Relaxed crystal structures

CaMoB3 (P21/m), relaxed in r2SCAN:
{"group": "P2_1/m", "cell": {"a": 5.482, "b": 3.1, "c": 6.95, "beta": 102.84}, "sites": [["Ca", "2e", 0.1693, 0.25, 0.207], ["Mo", "2e", 0.315, 0.25, 0.7157], ["B", "2e", 0.566, 0.25, 0.033], ["B", "2e", 0.5885, 0.25, 0.5077], ["B", "2e", 0.9165, 0.25, 0.5085]]}

CeCo4B4 (P42/nmc), relaxed in r2SCAN:
{"group": "P4_2/nmc", "origin": 2, "cell": {"a": 5.043, "c": 6.986}, "sites": [["Ce", "2a", 0.75, 0.25, 0.75], ["Co", "8g", 0.25, 0.5042, 0.6158], ["B", "8g", 0.25, 0.0768, 0.9097]]}
